Relaxed point defects in Co3NiSi8 (Pm-3m)

Each is one defect in a periodic cell, named by the atoms that it adds and removes. Nearby atoms may have rearranged, and its site needn't be the most stable one. Unless it was free, the lattice is the bulk crystal's, which may come from another functional.

S in place of one Co atom (Co23Ni8SSi64), relaxed in r2SCAN:
96
Lattice="10.6473 0 0 0 10.6473 0 0 0 10.6473" pbc="T T T"
Ni 0 0.015 0.015
Ni 5.324 0.004 0.004
Co 2.634 2.662 0.023
Co 8.014 2.662 0.023
Ni 0 5.309 0.015
Ni 5.324 5.32 0.004
Co 2.666 7.985 0.001
Co 7.981 7.985 0.001
Si 1.458 1.221 1.221
Si 9.189 1.221 1.221
Si 1.458 4.103 1.221
Si 9.189 4.103 1.221
Si 4.012 1.34 1.34
Si 6.636 1.34 1.34
Si 4.012 3.983 1.34
Si 6.636 3.983 1.34
Si 1.347 6.698 1.335
Si 3.983 6.667 1.343
Si 6.664 6.667 1.343
Si 9.301 6.698 1.335
Si 1.347 9.273 1.335
Si 3.983 9.304 1.343
Si 6.664 9.304 1.343
Si 9.301 9.273 1.335
Co 2.634 0.023 2.662
Co 8.014 0.023 2.662
S 0 2.662 2.662
Co 5.324 2.662 2.662
Co 2.634 5.301 2.662
Co 8.014 5.301 2.662
Co 0 7.985 2.662
Co 5.324 7.985 2.662
Si 4.012 1.34 3.983
Si 6.636 1.34 3.983
Si 4.012 3.983 3.983
Si 6.636 3.983 3.983
Si 1.347 6.698 3.988
Si 3.983 6.667 3.981
Si 6.664 6.667 3.981
Si 9.301 6.698 3.988
Si 1.347 9.273 3.988
Si 3.983 9.304 3.981
Si 6.664 9.304 3.981
Si 9.301 9.273 3.988
Si 1.458 1.221 4.103
Si 9.189 1.221 4.103
Si 1.458 4.103 4.103
Si 9.189 4.103 4.103
Ni 0 0.015 5.309
Ni 5.324 0.004 5.32
Co 2.634 2.662 5.301
Co 8.014 2.662 5.301
Ni 0 5.309 5.309
Ni 5.324 5.32 5.32
Co 2.666 7.985 5.323
Co 7.981 7.985 5.323
Si 1.347 1.335 6.698
Si 3.983 1.343 6.667
Si 6.664 1.343 6.667
Si 9.301 1.335 6.698
Si 1.347 3.988 6.698
Si 3.983 3.981 6.667
Si 6.664 3.981 6.667
Si 9.301 3.988 6.698
Si 1.35 6.667 6.667
Si 3.99 6.668 6.668
Si 6.658 6.668 6.668
Si 9.297 6.667 6.667
Si 1.35 9.304 6.667
Si 3.99 9.303 6.668
Si 6.658 9.303 6.668
Si 9.297 9.304 6.667
Co 2.666 0.001 7.985
Co 7.981 0.001 7.985
Co 0 2.662 7.985
Co 5.324 2.662 7.985
Co 2.666 5.323 7.985
Co 7.981 5.323 7.985
Co 0 7.985 7.985
Co 5.324 7.985 7.985
Si 1.347 1.335 9.273
Si 3.983 1.343 9.304
Si 6.664 1.343 9.304
Si 9.301 1.335 9.273
Si 1.347 3.988 9.273
Si 3.983 3.981 9.304
Si 6.664 3.981 9.304
Si 9.301 3.988 9.273
Si 1.35 6.667 9.304
Si 3.99 6.668 9.303
Si 6.658 6.668 9.303
Si 9.297 6.667 9.304
Si 1.35 9.304 9.304
Si 3.99 9.303 9.303
Si 6.658 9.303 9.303
Si 9.297 9.304 9.304

S in place of one Ni atom (Co24Ni7SSi64), relaxed in r2SCAN:
96
Lattice="10.6473 0 0 0 10.6473 0 0 0 10.6473" pbc="T T T"
S 0 0 0
Ni 5.324 0 0
Co 2.642 2.642 0
Co 8.005 2.642 0
Ni 0 5.324 0
Ni 5.324 5.324 0
Co 2.642 8.005 0
Co 8.005 8.005 0
Si 4.009 1.345 1.345
Si 6.639 1.345 1.345
Si 1.345 4.009 1.345
Si 3.983 3.983 1.342
Si 6.664 3.983 1.342
Si 9.303 4.009 1.345
Si 1.345 6.639 1.345
Si 9.303 6.639 1.345
Si 3.983 6.664 1.342
Si 6.664 6.664 1.342
Si 4.009 9.303 1.345
Si 6.639 9.303 1.345
Si 1.445 1.445 1.445
Si 9.202 1.445 1.445
Si 1.445 9.202 1.445
Si 9.202 9.202 1.445
Co 2.642 0 2.642
Co 8.005 0 2.642
Co 0 2.642 2.642
Co 0 8.005 2.642
Co 5.324 2.661 2.661
Co 2.661 5.324 2.661
Co 7.986 5.324 2.661
Co 5.324 7.986 2.661
Si 1.345 1.345 4.009
Si 3.983 1.342 3.983
Si 6.664 1.342 3.983
Si 9.303 1.345 4.009
Si 1.342 3.983 3.983
Si 3.984 3.984 3.984
Si 6.663 3.984 3.984
Si 9.305 3.983 3.983
Si 1.342 6.664 3.983
Si 3.984 6.663 3.984
Si 6.663 6.663 3.984
Si 9.305 6.664 3.983
Si 1.345 9.303 4.009
Si 3.983 9.305 3.983
Si 6.664 9.305 3.983
Si 9.303 9.303 4.009
Ni 0 0 5.324
Ni 5.324 0 5.324
Co 2.661 2.661 5.324
Co 7.986 2.661 5.324
Ni 0 5.324 5.324
Ni 5.324 5.324 5.324
Co 2.661 7.986 5.324
Co 7.986 7.986 5.324
Si 1.345 1.345 6.639
Si 9.303 1.345 6.639
Si 1.345 9.303 6.639
Si 9.303 9.303 6.639
Si 3.983 1.342 6.664
Si 6.664 1.342 6.664
Si 1.342 3.983 6.664
Si 3.984 3.984 6.663
Si 6.663 3.984 6.663
Si 9.305 3.983 6.664
Si 1.342 6.664 6.664
Si 3.984 6.663 6.663
Si 6.663 6.663 6.663
Si 9.305 6.664 6.664
Si 3.983 9.305 6.664
Si 6.664 9.305 6.664
Co 2.642 0 8.005
Co 8.005 0 8.005
Co 0 2.642 8.005
Co 5.324 2.661 7.986
Co 2.661 5.324 7.986
Co 7.986 5.324 7.986
Co 0 8.005 8.005
Co 5.324 7.986 7.986
Si 1.445 1.445 9.202
Si 9.202 1.445 9.202
Si 1.445 9.202 9.202
Si 9.202 9.202 9.202
Si 4.009 1.345 9.303
Si 6.639 1.345 9.303
Si 1.345 4.009 9.303
Si 3.983 3.983 9.305
Si 6.664 3.983 9.305
Si 9.303 4.009 9.303
Si 1.345 6.639 9.303
Si 9.303 6.639 9.303
Si 3.983 6.664 9.305
Si 6.664 6.664 9.305
Si 4.009 9.303 9.303
Si 6.639 9.303 9.303

S in place of one Si atom (Co24Ni8SSi63), relaxed in r2SCAN:
96
Lattice="10.6473 0 0 0 10.6473 0 0 0 10.6473" pbc="T T T"
Ni 0.038 0.038 0.038
Co 2.611 2.611 0.049
Ni 5.311 5.311 0.005
Co 7.998 7.998 0.005
S 1.341 1.341 1.341
Si 4.067 1.34 1.34
Si 6.662 1.342 1.342
Si 9.214 1.341 1.341
Si 6.667 3.986 1.343
Si 9.316 3.974 1.332
Si 1.34 4.067 1.34
Si 1.342 6.662 1.342
Si 3.986 6.667 1.343
Si 6.665 6.665 1.342
Si 9.303 6.668 1.343
Si 1.341 9.214 1.341
Si 3.974 9.316 1.332
Si 6.668 9.303 1.343
Si 3.973 3.973 1.353
Si 9.314 9.314 1.352
Co 2.611 0.049 2.611
Co 0.049 2.611 2.611
Co 5.334 2.67 2.67
Co 2.67 5.334 2.67
Co 7.999 5.313 2.657
Co 5.313 7.999 2.657
Co 10.641 7.975 2.672
Co 7.975 10.641 2.672
Si 6.667 1.343 3.986
Si 9.316 1.332 3.974
Si 3.973 1.353 3.973
Si 1.353 3.973 3.973
Si 3.988 3.988 3.988
Si 6.675 3.986 3.986
Si 9.331 3.956 3.956
Si 1.343 6.667 3.986
Si 3.986 6.675 3.986
Si 6.665 6.665 3.974
Si 9.301 6.659 3.987
Si 1.332 9.316 3.974
Si 3.956 9.331 3.956
Si 6.659 9.301 3.987
Si 9.299 9.299 3.99
Si 1.34 1.34 4.067
Ni 5.311 0.005 5.311
Co 2.67 2.67 5.334
Co 7.999 2.657 5.313
Ni 0.005 5.311 5.311
Ni 5.325 5.325 5.325
Co 2.657 7.999 5.313
Co 7.981 7.981 5.328
Ni 10.638 10.638 5.338
Si 1.342 1.342 6.662
Si 3.986 1.343 6.667
Si 6.665 1.342 6.665
Si 9.303 1.343 6.668
Si 1.343 3.986 6.667
Si 3.986 3.986 6.675
Si 6.665 3.974 6.665
Si 9.301 3.987 6.659
Si 1.342 6.665 6.665
Si 3.974 6.665 6.665
Si 6.665 6.665 6.665
Si 9.315 6.665 6.665
Si 1.343 9.303 6.668
Si 3.987 9.301 6.659
Si 6.665 9.315 6.665
Si 9.3 9.3 6.671
Co 7.998 0.005 7.998
Co 5.313 2.657 7.999
Co 10.641 2.672 7.975
Co 2.657 5.313 7.999
Co 7.981 5.328 7.981
Co 0.005 7.998 7.998
Co 5.328 7.981 7.981
Co 2.672 10.641 7.975
Si 1.341 1.341 9.214
Si 3.974 1.332 9.316
Si 6.668 1.343 9.303
Si 9.314 1.352 9.314
Si 1.332 3.974 9.316
Si 3.956 3.956 9.331
Si 6.659 3.987 9.301
Si 9.299 3.99 9.299
Si 1.343 6.668 9.303
Si 3.987 6.659 9.301
Si 6.665 6.665 9.315
Si 9.3 6.671 9.3
Si 1.352 9.314 9.314
Si 3.99 9.299 9.299
Si 6.671 9.3 9.3
Si 9.326 9.326 9.326
Co 7.975 2.672 10.641
Ni 10.638 5.338 10.638
Co 2.672 7.975 10.641
Ni 5.338 10.638 10.638
